Relaxed structures from a DFT study of these cases:
- trimethylaluminium adsorbed on a full inhibitor layer of butanethiol (bound by BuSH → C4H9S* + ½ H2; 5.7 per nm²) on bare Ru(0001)
- the reaction AlMe3 → AlMe2* + Me* (AlMe3 = trimethylaluminium) at a full inhibitor layer of butanethiol (bound by BuSH → C4H9S* + ½ H2; 5.7 per nm²) on bare Ru(0001)
- the reaction [C4H9S]* + AlMe3 → Me* + [C4H9S]AlMe2 (AlMe3 = trimethylaluminium) at a full inhibitor layer of butanethiol (bound by BuSH → C4H9S* + ½ H2; 5.7 per nm²) on bare Ru(0001)
- the reaction AlMe3 → C3H8Al* + H* (by C-H scission; AlMe3 = trimethylaluminium) at a full inhibitor layer of butanethiol (bound by BuSH → C4H9S* + ½ H2; 5.7 per nm²) on bare Ru(0001)
- trimethylaluminium adsorbed on a full inhibitor layer of butanethiol (bound by BuSH → C4H9S* + ½ H2; 5.7 per nm²), less one molecule per cell, on bare Ru(0001)
- the reaction AlMe3 → AlMe2* + Me* (AlMe3 = trimethylaluminium) at a full inhibitor layer of butanethiol (bound by BuSH → C4H9S* + ½ H2; 5.7 per nm²), less one molecule per cell, on bare Ru(0001)
- the reaction AlMe3 → C3H8Al* + H* (by C-H scission; AlMe3 = trimethylaluminium) at a full inhibitor layer of butanethiol (bound by BuSH → C4H9S* + ½ H2; 5.7 per nm²), less one molecule per cell, on bare Ru(0001)
- the reaction [C4H9S]* + AlMe3 → Me* + [C4H9S]AlMe2* (AlMe3 = trimethylaluminium) at a full inhibitor layer of butanethiol (bound by BuSH → C4H9S* + ½ H2; 5.7 per nm²), less one molecule per cell, on bare Ru(0001)

They can include metastable forms and reference structures, such as a clean host or a free molecule. Learned potentials proposed many of the starting structures, and made any amorphous part.

A slab (AlC35H81Ru100S8), relaxed in r2SCAN+rVV10 with the first 50 atoms held:
225
Lattice="13.485 0 0 -6.7425 11.6784 0 0 0 30" pbc="T T F"
Ru 0 1.557 6
Ru 2.697 1.557 6
Ru 5.394 1.557 6
Ru 8.091 1.557 6
Ru 10.788 1.557 6
Ru -1.349 3.893 6
Ru 1.348 3.893 6
Ru 4.045 3.893 6
Ru 6.742 3.893 6
Ru 9.439 3.893 6
Ru -2.697 6.229 6
Ru 0 6.229 6
Ru 2.697 6.229 6
Ru 5.394 6.229 6
Ru 8.091 6.229 6
Ru -4.046 8.564 6
Ru -1.349 8.564 6
Ru 1.348 8.564 6
Ru 4.045 8.564 6
Ru 6.742 8.564 6
Ru -5.394 10.9 6
Ru -2.697 10.9 6
Ru 0 10.9 6
Ru 2.697 10.9 6
Ru 5.394 10.9 6
Ru 1.348 0.779 8.126
Ru 4.045 0.779 8.126
Ru 6.742 0.779 8.126
Ru 9.439 0.779 8.126
Ru 12.136 0.779 8.126
Ru 0 3.114 8.126
Ru 2.697 3.114 8.126
Ru 5.394 3.114 8.126
Ru 8.091 3.114 8.126
Ru 10.788 3.114 8.126
Ru -1.349 5.45 8.126
Ru 1.348 5.45 8.126
Ru 4.045 5.45 8.126
Ru 6.742 5.45 8.126
Ru 9.439 5.45 8.126
Ru -2.697 7.786 8.126
Ru 0 7.786 8.126
Ru 2.697 7.786 8.126
Ru 5.394 7.786 8.126
Ru 8.091 7.786 8.126
Ru -4.046 10.121 8.126
Ru -1.349 10.121 8.126
Ru 1.348 10.121 8.126
Ru 4.045 10.121 8.126
Ru 6.742 10.121 8.126
Ru 8.098 1.547 10.212
Ru 5.396 1.553 10.213
Ru 10.793 1.554 10.223
Ru -1.358 3.884 10.248
Ru 6.733 3.898 10.248
Ru 9.449 3.888 10.246
Ru -2.702 6.233 10.236
Ru -0.005 6.223 10.222
Ru 5.396 6.244 10.238
Ru 8.076 6.237 10.244
Ru -4.043 8.561 10.242
Ru -1.345 8.554 10.237
Ru 1.35 8.553 10.241
Ru 4.049 8.565 10.232
Ru -0.002 10.905 10.238
Ru 2.709 10.897 10.24
Ru -0.01 1.559 10.261
Ru 2.711 1.562 10.253
Ru 1.348 3.876 10.262
Ru 4.046 3.883 10.255
Ru 2.692 6.224 10.256
Ru 6.735 8.569 10.273
Ru -5.398 10.897 10.262
Ru -2.7 10.922 10.277
Ru 5.409 10.907 10.287
Ru 1.422 0.748 12.347
Ru 6.783 0.77 12.278
Ru 9.434 0.778 12.273
Ru 5.399 3.102 12.308
Ru 8.076 3.118 12.281
Ru 10.783 3.104 12.32
Ru -1.338 5.449 12.284
Ru 4.053 5.432 12.31
Ru 6.772 5.436 12.313
Ru 9.437 5.444 12.295
Ru 1.334 5.491 12.291
Ru -2.681 7.75 12.309
Ru 0.004 7.816 12.297
Ru 2.688 7.758 12.317
Ru 5.408 7.761 12.331
Ru 8.107 7.782 12.314
Ru -4.037 10.102 12.296
Ru -1.335 10.091 12.303
Ru 1.351 10.115 12.303
Ru 4.043 10.103 12.319
Ru 12.124 0.756 12.413
Ru -0.06 3.176 12.369
Ru 2.718 3.191 12.365
Ru 6.752 10.136 12.377
Ru 4.018 0.727 12.513
H 1.336 2.358 13.235
S 4 8.519 14.04
C 2.609 0.445 14.058
S 5.579 1.404 14.072
S 10.671 1.462 14.094
S 8.024 4.583 14.1
S -4.014 8.35 14.104
S 0.024 9.324 14.09
S -0.374 4.661 14.206
S 3.628 4.26 14.286
H 6.71 9.219 14.449
Al 0.248 0.396 14.472
H -4.051 11.174 14.606
H 2.719 1.276 14.761
C 6.791 10.159 15.014
H 2.855 11.317 15.225
H -2.347 5.333 15.394
C 9.759 0.677 15.525
H 8.792 1.187 15.503
H 11.404 3.588 15.531
H 6.13 4.187 15.496
H 1.612 4.91 15.475
H 0.973 7.676 15.529
H -1.667 11.265 15.511
C -1.599 4.565 15.606
C 2.677 5.069 15.644
H 2.874 6.139 15.554
H -0.79 7.675 15.6
C 0.093 8.316 15.641
H 5.889 10.224 15.626
C 5.573 0.539 15.704
C 7.107 4.633 15.704
H 9.239 6.542 15.666
H 7.665 10.049 15.667
C -4.371 7.622 15.769
H 6.626 0.34 15.923
H 1.003 2.377 15.88
H 6.961 5.695 15.913
H 5.871 7.71 15.899
H 8.056 7.838 15.938
C 3.929 8.594 15.911
C 0.383 1.503 16.109
H 2.917 8.29 16.184
H 4.04 9.654 16.151
H -0.562 1.874 16.505
H 3.854 1.495 16.563
C 5.014 7.758 16.577
H 7.849 2.858 16.662
H 4.67 6.727 16.701
H -3.396 9.288 16.729
H 11.423 0.322 16.841
C 4.906 1.325 16.811
C 7.845 3.942 16.834
H 8.895 4.257 16.845
H -2.512 7.774 16.847
H 0.941 9.925 16.776
C 10.446 0.816 16.863
H 0.881 0.944 16.912
H 5.367 2.314 16.899
C -0.914 4.775 16.94
H -0.394 5.739 16.937
C -3.518 8.208 16.881
C 0.142 9.182 16.883
C 3.118 4.519 16.991
H -0.791 9.744 16.972
H 10.64 1.875 17.071
H 2.817 3.469 17.074
H -0.148 4.006 17.078
H 4.213 4.531 17.058
H 5.884 9.338 17.731
H 2.716 10.835 17.798
C 5.475 8.337 17.916
C 9.608 0.224 17.991
H 8.608 0.675 17.979
H -2.622 5.539 18.009
H 2.808 6.373 18.004
H -2.189 11.272 18.031
C 5.008 0.585 18.142
H 11.017 3.795 18.056
C -1.893 4.726 18.109
H 1.442 5.291 18.094
C 2.532 5.323 18.143
H 1.302 7.81 18.065
H 6.144 3.985 18.157
C 7.206 4.254 18.185
H -0.425 7.614 18.237
C -4.15 7.961 18.25
C 0.365 8.368 18.153
H 7.236 5.338 18.347
H 9.088 6.897 18.349
H 6.309 7.73 18.282
H 8.383 8.499 18.291
H 6.064 0.409 18.379
H 3.517 8.949 18.655
C 4.406 8.414 18.999
H 3.272 1.479 19.076
H 7.815 2.452 19.224
C 4.335 1.331 19.284
C 7.886 3.536 19.342
H 4.091 7.42 19.319
H -3.004 9.452 19.324
C 10.256 0.418 19.354
H 4.784 2.316 19.426
H 8.948 3.794 19.392
H -2.329 7.825 19.422
C -3.262 8.393 19.407
C 0.393 9.227 19.41
H 1.193 9.969 19.359
H 4.506 11.639 19.379
C -1.195 4.81 19.461
C 2.995 4.851 19.513
H -0.548 9.766 19.538
H 10.376 1.481 19.579
H -0.506 3.972 19.591
H 4.086 4.878 19.593
H -0.612 5.73 19.551
H 2.677 3.823 19.701
H 4.781 8.94 19.88
H 4.42 0.785 20.226
H 2.918 11.65 20.153
H 7.433 3.796 20.3
H -1.91 4.788 20.286
H 2.586 5.476 20.31
H 0.557 8.62 20.303
H -3.756 8.246 20.369

A slab (AlC35H81Ru100S8), relaxed in r2SCAN+rVV10 with the first 50 atoms held:
225
Lattice="13.485 0 0 -6.7425 11.6784 0 0 0 30" pbc="T T F"
Ru 0 1.557 6
Ru 2.697 1.557 6
Ru 5.394 1.557 6
Ru 8.091 1.557 6
Ru 10.788 1.557 6
Ru -1.349 3.893 6
Ru 1.348 3.893 6
Ru 4.045 3.893 6
Ru 6.742 3.893 6
Ru 9.439 3.893 6
Ru -2.697 6.229 6
Ru 0 6.229 6
Ru 2.697 6.229 6
Ru 5.394 6.229 6
Ru 8.091 6.229 6
Ru -4.046 8.564 6
Ru -1.349 8.564 6
Ru 1.348 8.564 6
Ru 4.045 8.564 6
Ru 6.742 8.564 6
Ru -5.394 10.9 6
Ru -2.697 10.9 6
Ru 0 10.9 6
Ru 2.697 10.9 6
Ru 5.394 10.9 6
Ru 1.348 0.779 8.126
Ru 4.045 0.779 8.126
Ru 6.742 0.779 8.126
Ru 9.439 0.779 8.126
Ru 12.136 0.779 8.126
Ru 0 3.114 8.126
Ru 2.697 3.114 8.126
Ru 5.394 3.114 8.126
Ru 8.091 3.114 8.126
Ru 10.788 3.114 8.126
Ru -1.349 5.45 8.126
Ru 1.348 5.45 8.126
Ru 4.045 5.45 8.126
Ru 6.742 5.45 8.126
Ru 9.439 5.45 8.126
Ru -2.697 7.786 8.126
Ru 0 7.786 8.126
Ru 2.697 7.786 8.126
Ru 5.394 7.786 8.126
Ru 8.091 7.786 8.126
Ru -4.046 10.121 8.126
Ru -1.349 10.121 8.126
Ru 1.348 10.121 8.126
Ru 4.045 10.121 8.126
Ru 6.742 10.121 8.126
Ru 8.098 1.546 10.223
Ru 5.396 1.554 10.218
Ru 10.792 1.551 10.224
Ru -1.357 3.886 10.242
Ru 6.731 3.897 10.249
Ru 9.45 3.888 10.245
Ru -2.703 6.235 10.233
Ru -0.003 6.227 10.225
Ru 5.395 6.241 10.24
Ru 8.076 6.234 10.241
Ru -4.042 8.56 10.235
Ru -1.345 8.557 10.241
Ru 1.352 8.552 10.245
Ru 4.049 8.565 10.23
Ru -0.002 10.906 10.243
Ru 2.708 10.898 10.24
Ru -0.014 1.561 10.266
Ru 2.71 1.559 10.256
Ru 1.349 3.878 10.263
Ru 4.05 3.882 10.255
Ru 2.692 6.225 10.255
Ru 6.734 8.565 10.264
Ru -5.398 10.899 10.253
Ru -2.698 10.923 10.271
Ru 5.405 10.913 10.28
Ru 6.794 0.757 12.294
Ru 9.437 0.774 12.283
Ru 5.401 3.09 12.32
Ru 8.079 3.118 12.283
Ru 10.785 3.107 12.318
Ru 4.052 5.434 12.311
Ru 6.776 5.433 12.315
Ru 9.438 5.445 12.294
Ru -1.334 5.452 12.278
Ru 1.33 5.496 12.302
Ru -2.682 7.752 12.31
Ru 0.003 7.824 12.306
Ru 2.698 7.761 12.319
Ru 5.42 7.759 12.326
Ru 8.099 7.785 12.306
Ru -4.04 10.103 12.287
Ru -1.337 10.09 12.303
Ru 1.356 10.111 12.307
Ru 4.047 10.101 12.317
Ru 6.746 10.133 12.338
Ru 1.405 0.735 12.353
Ru 12.138 0.745 12.432
Ru -0.06 3.177 12.361
Ru 2.721 3.189 12.363
Ru 4.011 0.73 12.51
H 1.333 2.359 13.221
S 4.013 8.536 14.036
C 2.594 0.473 14.053
S 5.571 1.422 14.079
S 10.675 1.522 14.072
S 8.059 4.603 14.098
S -4.034 8.405 14.07
S -0.006 9.368 14.111
S -0.293 4.707 14.182
S 3.662 4.24 14.277
Al 0.273 0.376 14.532
H -4.053 11.222 14.631
H 2.677 1.33 14.724
H 6.656 9.298 14.669
C 6.772 10.215 15.257
H -2.173 3.899 15.448
H -2.138 5.668 15.378
H 2.687 11.598 15.351
H 0.752 7.567 15.499
C 9.746 0.941 15.58
H 8.855 1.576 15.57
H 6.296 4.082 15.601
H 1.678 4.62 15.613
C -1.536 4.778 15.577
H -1.003 7.753 15.556
C -0.055 8.294 15.621
H -1.802 11.407 15.619
C 7.159 4.746 15.707
C 2.721 4.914 15.719
H 2.771 6.005 15.668
H 9.311 6.67 15.691
C -4.415 7.732 15.745
C 5.113 0.8 15.759
H 1.01 2.485 15.806
H 6.79 5.774 15.75
H 7.988 7.841 15.847
C 3.688 8.79 15.847
H 7.638 10.077 15.914
H 5.882 10.303 15.888
H 4.155 1.28 15.966
H 2.635 8.539 15.982
H 3.809 9.864 16.005
C 0.467 1.581 16.096
H 5.625 8.158 16.533
H -0.466 1.894 16.562
H 4.377 6.932 16.7
H -3.63 9.523 16.655
H 11.407 0.402 16.835
H 6.985 0.464 16.767
H 6.417 2.128 16.843
H 8.375 3.367 16.831
C 4.574 8.004 16.795
H 0.949 9.763 16.824
H 1.06 1.07 16.868
C 6.09 1.083 16.879
C 10.525 1.05 16.871
C 8.033 4.407 16.898
C -0.857 4.825 16.929
H 8.938 5.023 16.88
H -2.647 8.093 16.919
C -3.682 8.447 16.866
C 0.073 9.106 16.895
H 10.902 2.073 16.987
H 3.265 3.253 16.951
C 3.34 4.347 16.987
H 4.411 4.58 17.016
H -0.175 5.68 16.968
H -0.796 9.765 16.999
H -0.242 3.931 17.058
H 10.892 4.111 17.985
H -2.422 5.852 18.003
H 1.04 7.53 17.993
H 2.548 11.349 17.972
C 9.673 0.693 18.084
H 8.793 1.343 18.106
C -1.855 4.915 18.08
C 0.199 8.22 18.13
C 5.405 0.807 18.219
C 7.296 4.634 18.215
H 1.602 4.66 18.216
H 6.901 5.655 18.226
H -0.694 7.591 18.215
C -4.382 8.23 18.204
C 4.327 8.467 18.231
H 8.112 8.694 18.152
H -1.722 11.458 18.216
H 4.524 1.454 18.295
H 6.422 3.973 18.258
C 2.677 4.849 18.266
H 2.796 5.937 18.332
H 4.565 9.536 18.298
H 8.931 7.158 18.353
H 3.258 8.38 18.459
H 6.206 7.799 19.08
H 4.894 6.631 19.234
C 5.135 7.696 19.264
H -3.434 9.869 19.256
H 11.322 0.174 19.395
H 7.154 0.342 19.419
C 10.443 0.823 19.39
C 6.295 1.014 19.436
H 8.618 3.413 19.434
C 8.179 4.414 19.436
C -1.177 4.823 19.442
C -3.603 8.797 19.381
C 0.389 9.021 19.41
H 1.29 9.638 19.355
H 10.793 1.849 19.533
H 6.674 2.037 19.477
H 3.067 3.109 19.493
H -0.642 3.875 19.542
C 3.254 4.186 19.51
H 9.005 5.13 19.456
H -2.625 8.316 19.471
H 4.337 4.328 19.57
H -0.447 5.626 19.575
H -0.457 9.69 19.583
H 9.824 0.558 20.251
H -1.901 4.889 20.257
H 4.933 8.055 20.276
H 0.483 8.369 20.282
H -4.134 8.649 20.323
H 5.745 0.829 20.361
H 7.614 4.529 20.364
H 2.813 4.586 20.424

A slab (C32H72Ru100S8), relaxed in r2SCAN+rVV10 with the first 50 atoms held:
212
Lattice="13.485 0 0 -6.7425 11.6784 0 0 0 27.5" pbc="T T F"
Ru 0 1.557 6
Ru 2.697 1.557 6
Ru 5.394 1.557 6
Ru 8.091 1.557 6
Ru 10.788 1.557 6
Ru -1.349 3.893 6
Ru 1.348 3.893 6
Ru 4.045 3.893 6
Ru 6.742 3.893 6
Ru 9.439 3.893 6
Ru -2.697 6.229 6
Ru 0 6.229 6
Ru 2.697 6.229 6
Ru 5.394 6.229 6
Ru 8.091 6.229 6
Ru -4.046 8.564 6
Ru -1.349 8.564 6
Ru 1.348 8.564 6
Ru 4.045 8.564 6
Ru 6.742 8.564 6
Ru -5.394 10.9 6
Ru -2.697 10.9 6
Ru 0 10.9 6
Ru 2.697 10.9 6
Ru 5.394 10.9 6
Ru 1.348 0.779 8.126
Ru 4.045 0.779 8.126
Ru 6.742 0.779 8.126
Ru 9.439 0.779 8.126
Ru 12.136 0.779 8.126
Ru 0 3.114 8.126
Ru 2.697 3.114 8.126
Ru 5.394 3.114 8.126
Ru 8.091 3.114 8.126
Ru 10.788 3.114 8.126
Ru -1.349 5.45 8.126
Ru 1.348 5.45 8.126
Ru 4.045 5.45 8.126
Ru 6.742 5.45 8.126
Ru 9.439 5.45 8.126
Ru -2.697 7.786 8.126
Ru 0 7.786 8.126
Ru 2.697 7.786 8.126
Ru 5.394 7.786 8.126
Ru 8.091 7.786 8.126
Ru -4.046 10.121 8.126
Ru -1.349 10.121 8.126
Ru 1.348 10.121 8.126
Ru 4.045 10.121 8.126
Ru 6.742 10.121 8.126
Ru 5.387 1.554 10.238
Ru 8.089 1.552 10.238
Ru 10.793 1.56 10.235
Ru 4.039 3.894 10.246
Ru 6.735 3.898 10.244
Ru -2.698 6.232 10.217
Ru 5.403 6.233 10.24
Ru -4.043 8.572 10.23
Ru -1.35 8.559 10.238
Ru 4.055 8.56 10.234
Ru 0.004 10.902 10.238
Ru 2.7 10.908 10.221
Ru 0.012 1.544 10.258
Ru 2.686 1.56 10.278
Ru -1.357 3.887 10.257
Ru 1.355 3.885 10.259
Ru 9.445 3.89 10.253
Ru -0.006 6.225 10.254
Ru 2.7 6.231 10.275
Ru 8.095 6.231 10.254
Ru 1.362 8.558 10.258
Ru 6.741 8.565 10.256
Ru -5.387 10.906 10.264
Ru -2.709 10.904 10.263
Ru 5.398 10.9 10.255
Ru 1.338 0.769 12.316
Ru 4.015 0.768 12.343
Ru 6.777 0.784 12.316
Ru 9.462 0.77 12.288
Ru -0.001 3.116 12.328
Ru 5.403 3.09 12.303
Ru 10.784 3.084 12.335
Ru 8.076 3.15 12.315
Ru -1.349 5.44 12.31
Ru 4.055 5.418 12.312
Ru 9.429 5.42 12.315
Ru 1.334 5.463 12.306
Ru 6.741 5.466 12.281
Ru -2.7 7.761 12.29
Ru -0.007 7.779 12.32
Ru 2.705 7.778 12.328
Ru 5.435 7.771 12.344
Ru 8.072 7.771 12.326
Ru -1.313 10.101 12.292
Ru 1.33 10.144 12.308
Ru 4.042 10.117 12.287
Ru 6.752 10.155 12.288
Ru 12.172 0.738 12.36
Ru 2.691 3.144 12.364
Ru -4.046 10.149 12.355
S 5.452 1.547 14.043
S -3.999 8.508 14.019
S 4.158 8.648 14.049
S 10.774 1.454 14.125
S -0.248 4.556 14.139
S 0.018 9.422 14.091
S 3.553 4.386 14.33
S 8.659 4.372 14.273
H 6.456 5.097 15.135
H 2.77 11.349 15.095
H 7.672 6.373 15.206
H 3.164 6.556 15.242
H 1.688 5.6 15.338
H 8.753 1.242 15.378
H -2.282 4.547 15.421
C 7.5 5.31 15.392
C 9.691 0.685 15.456
C 2.764 5.576 15.509
H 4.93 10.375 15.49
H -2.305 8.038 15.621
H 0.104 11.249 15.583
H 5.773 3.217 15.686
C -1.247 4.322 15.685
C -3.391 8.122 15.72
H 6.582 8.511 15.694
C 4.626 9.348 15.704
C -0.23 10.221 15.736
C 5.748 2.132 15.777
H -1.171 3.261 15.935
H -1.307 10.23 15.91
H 6.747 1.771 16.04
H -3.792 7.132 15.958
H 3.703 9.36 16.289
H -0.598 6.235 16.41
C 5.736 8.583 16.389
H -3.39 10.146 16.42
H 3.724 2.074 16.466
H 5.412 7.557 16.594
H 1.58 9.446 16.59
C -3.803 9.176 16.721
H -4.888 9.299 16.701
H 11.368 0.654 16.819
C 4.706 1.721 16.796
C 7.853 4.905 16.815
C -0.713 5.212 16.791
H 4.645 0.63 16.872
C 10.274 0.727 16.859
H 8.943 4.955 16.929
C 3.114 5.225 16.942
C 0.522 9.543 16.86
H 7.591 3.854 16.97
H 4.194 5.05 17.017
H 0.149 8.521 16.999
H 10.177 2.856 17.137
H 0.289 4.873 17.075
H 2.633 4.283 17.233
H 6.474 10.304 17.449
H 3.193 11.506 17.392
H 3.239 7.258 17.623
C 9.861 1.95 17.663
H 8.766 1.992 17.701
H -2.587 5.644 17.75
C 6.175 9.275 17.683
H 6.119 5.737 17.794
H 1.652 6.553 17.812
H 7.508 6.801 17.751
C 7.21 5.758 17.898
C 2.72 6.336 17.912
H 5.242 3.403 18.015
C -1.613 5.222 18.022
H 0.8 11.338 18.009
H -2.258 8.617 18.103
C -3.335 8.819 18.128
H 7.074 8.78 18.063
C 5.062 2.332 18.154
C 0.39 10.332 18.161
H -1.802 4.195 18.345
H -3.81 7.883 18.445
H -0.673 10.471 18.395
H 6.013 1.908 18.502
H 4.228 9.817 18.484
C 5.127 9.277 18.786
H -3.144 10.852 18.812
H 3.023 2.511 18.866
H -0.801 7.043 18.869
H 4.833 8.257 19.05
C 10.417 1.922 19.079
H 11.51 1.89 19.073
H 2.151 9.501 19.117
C -3.623 9.925 19.131
C 3.99 2.143 19.218
C -1.011 6.015 19.173
H -4.694 10.125 19.208
C 7.606 5.295 19.294
C 1.091 9.656 19.332
H 8.691 5.344 19.425
C 3.046 5.989 19.358
H 3.865 1.092 19.483
H 7.302 4.258 19.461
H -0.067 5.574 19.504
H 4.115 5.792 19.484
H 0.656 8.675 19.537
H 10.068 1.034 19.614
H 10.11 2.799 19.653
H 2.512 5.089 19.674
H 5.506 9.759 19.69
H -1.684 6.055 20.032
H 2.773 6.798 20.04
H 4.242 2.687 20.131
H 7.146 5.909 20.071
H -3.251 9.678 20.127
H 1.017 10.253 20.243

A slab (AlC35H81Ru100S8), relaxed in r2SCAN+rVV10 with the first 50 atoms held:
225
Lattice="13.485 0 0 -6.7425 11.6784 0 0 0 30" pbc="T T F"
Ru 0 1.557 6
Ru 2.697 1.557 6
Ru 5.394 1.557 6
Ru 8.091 1.557 6
Ru 10.788 1.557 6
Ru -1.349 3.893 6
Ru 1.348 3.893 6
Ru 4.045 3.893 6
Ru 6.742 3.893 6
Ru 9.439 3.893 6
Ru -2.697 6.229 6
Ru 0 6.229 6
Ru 2.697 6.229 6
Ru 5.394 6.229 6
Ru 8.091 6.229 6
Ru -4.046 8.564 6
Ru -1.349 8.564 6
Ru 1.348 8.564 6
Ru 4.045 8.564 6
Ru 6.742 8.564 6
Ru -5.394 10.9 6
Ru -2.697 10.9 6
Ru 0 10.9 6
Ru 2.697 10.9 6
Ru 5.394 10.9 6
Ru 1.348 0.779 8.126
Ru 4.045 0.779 8.126
Ru 6.742 0.779 8.126
Ru 9.439 0.779 8.126
Ru 12.136 0.779 8.126
Ru 0 3.114 8.126
Ru 2.697 3.114 8.126
Ru 5.394 3.114 8.126
Ru 8.091 3.114 8.126
Ru 10.788 3.114 8.126
Ru -1.349 5.45 8.126
Ru 1.348 5.45 8.126
Ru 4.045 5.45 8.126
Ru 6.742 5.45 8.126
Ru 9.439 5.45 8.126
Ru -2.697 7.786 8.126
Ru 0 7.786 8.126
Ru 2.697 7.786 8.126
Ru 5.394 7.786 8.126
Ru 8.091 7.786 8.126
Ru -4.046 10.121 8.126
Ru -1.349 10.121 8.126
Ru 1.348 10.121 8.126
Ru 4.045 10.121 8.126
Ru 6.742 10.121 8.126
Ru 5.392 1.556 10.234
Ru 8.091 1.556 10.228
Ru 10.796 1.558 10.239
Ru -1.365 3.879 10.239
Ru 1.356 3.88 10.249
Ru 6.741 3.898 10.246
Ru -2.717 6.24 10.222
Ru -0.002 6.222 10.22
Ru 2.7 6.223 10.241
Ru -4.048 8.569 10.232
Ru -1.349 8.557 10.242
Ru 1.351 8.552 10.24
Ru 4.051 8.563 10.226
Ru -2.701 10.902 10.236
Ru 0.003 10.901 10.239
Ru 2.706 10.901 10.232
Ru 0.008 1.557 10.3
Ru 2.69 1.565 10.268
Ru 4.042 3.894 10.26
Ru 9.445 3.894 10.252
Ru 5.399 6.23 10.255
Ru 8.088 6.228 10.252
Ru 6.738 8.572 10.265
Ru -5.398 10.903 10.265
Ru 5.406 10.901 10.263
Ru -1.36 5.445 12.25
Ru 4.091 0.78 12.294
Ru 6.802 0.772 12.299
Ru 9.457 0.783 12.272
Ru 5.424 3.101 12.315
Ru 8.096 3.149 12.303
Ru 10.79 3.099 12.327
Ru 4.037 5.419 12.329
Ru 9.417 5.427 12.329
Ru 1.298 5.474 12.308
Ru 6.737 5.466 12.284
Ru -2.693 7.756 12.31
Ru -0.015 7.79 12.311
Ru 2.682 7.756 12.292
Ru 5.41 7.759 12.334
Ru 8.088 7.775 12.323
Ru -4.033 10.114 12.304
Ru -1.309 10.097 12.287
Ru 1.345 10.147 12.296
Ru 4.038 10.096 12.303
Ru 12.112 0.747 12.407
Ru 1.436 0.754 12.408
Ru -0.013 3.152 12.368
Ru 2.706 3.155 12.352
Ru 6.738 10.124 12.364
S 5.481 1.492 14.041
S -4.024 8.508 14.043
S 3.968 8.518 14.008
S -0.141 4.941 14.094
S 0.032 9.324 14.072
S 10.67 1.427 14.152
S 3.623 4.242 14.317
S 8.706 4.287 14.288
H 2.884 0.04 14.397
Al 0.118 1.552 14.354
C 6.674 10.042 14.509
C 2.068 0.729 14.63
H 6.478 9.016 14.814
H -5.838 10.324 14.884
H 5.907 10.692 14.94
H 2.51 1.659 14.994
H 2.73 11.231 15.025
H 7.087 5.954 15.087
H -1.329 6.717 15.134
H 6.519 4.297 15.319
C 9.624 0.547 15.445
H 8.674 1.084 15.389
C 7.389 4.953 15.416
H 1.55 0.246 15.464
H 1.59 4.597 15.546
H 2.559 6.077 15.478
C 2.597 4.997 15.649
C -0.644 5.98 15.558
C -0.697 9.559 15.747
H -1.127 10.562 15.74
C 5.046 1.495 15.834
H -1.512 8.834 15.792
C 3.906 8.809 15.835
H 4.437 2.396 15.936
H 0.275 6.478 15.874
H 8.185 7.733 15.91
C -4.29 8.144 15.854
H 4.21 9.849 15.949
H 4.396 0.629 15.986
H 5.68 7.62 16.03
H -3.578 7.345 16.074
H 2.852 8.718 16.105
C -0.146 1.873 16.28
H -2.199 4.721 16.323
H -1.073 2.382 16.529
H -4.894 10.081 16.539
H 6.853 2.36 16.618
C 4.817 7.899 16.643
H 6.81 0.607 16.707
H 0.691 2.472 16.659
C -1.268 5.182 16.677
H -3.168 9.81 16.663
H 11.239 0.216 16.837
H -0.121 0.921 16.823
C 6.195 1.508 16.818
C 7.952 4.949 16.832
H 0.726 8.375 16.841
C -4.143 9.329 16.79
H 1.1 10.092 16.795
C 10.186 0.515 16.85
H 8.729 5.715 16.922
H 4.299 6.968 16.883
C 0.278 9.374 16.892
H 8.459 3.994 17.008
H -0.603 4.368 16.971
C 3.149 4.644 17.017
H 10.482 2.635 17.11
H 4.212 4.898 17.075
H 3.087 3.559 17.166
H 2.913 11.394 17.388
C 10.012 1.801 17.641
H 6.285 6.032 17.649
H -2.193 6.892 17.595
H 5.832 9.503 17.643
H 8.944 2.032 17.682
H 6.21 4.308 17.907
C 6.894 5.163 17.907
C -1.537 6.066 17.889
H 2.347 6.418 17.94
C 5.298 8.586 17.923
H 1.349 4.992 18.145
C 2.388 5.34 18.143
C 5.639 1.587 18.241
H -0.597 6.527 18.214
C -0.415 9.554 18.24
H 5.056 2.508 18.348
C -4.335 8.928 18.251
H -1.272 8.876 18.295
H -0.826 10.567 18.297
H 4.922 0.77 18.384
H 6.029 7.945 18.425
H 8.181 8.429 18.356
H 3.423 9.555 18.433
H -3.58 8.19 18.543
H 10.382 4.837 18.73
C 4.173 8.911 18.896
H -5.026 10.873 18.91
H 11.65 1.524 19.03
C -2.163 5.297 19.042
C 10.568 1.676 19.052
H -3.294 10.618 19.122
H 7.331 0.632 19.21
H 3.666 8 19.225
C -4.271 10.131 19.182
C 6.713 1.528 19.318
H 7.377 2.392 19.259
C 7.49 5.349 19.296
H 8.125 6.237 19.333
H -1.5 4.495 19.378
H 0.918 8.291 19.395
C 0.51 9.306 19.423
H 1.357 9.996 19.416
C 3.025 5.095 19.504
H 4.058 5.454 19.518
H 10.122 0.82 19.567
H 8.112 4.496 19.579
H 10.366 2.566 19.65
H 3.045 4.027 19.737
H 4.547 9.426 19.783
H -2.372 5.944 19.897
H 6.713 5.458 20.057
H -4.439 9.845 20.222
H 6.274 1.514 20.318
H 2.482 5.6 20.305
H -0.014 9.431 20.372
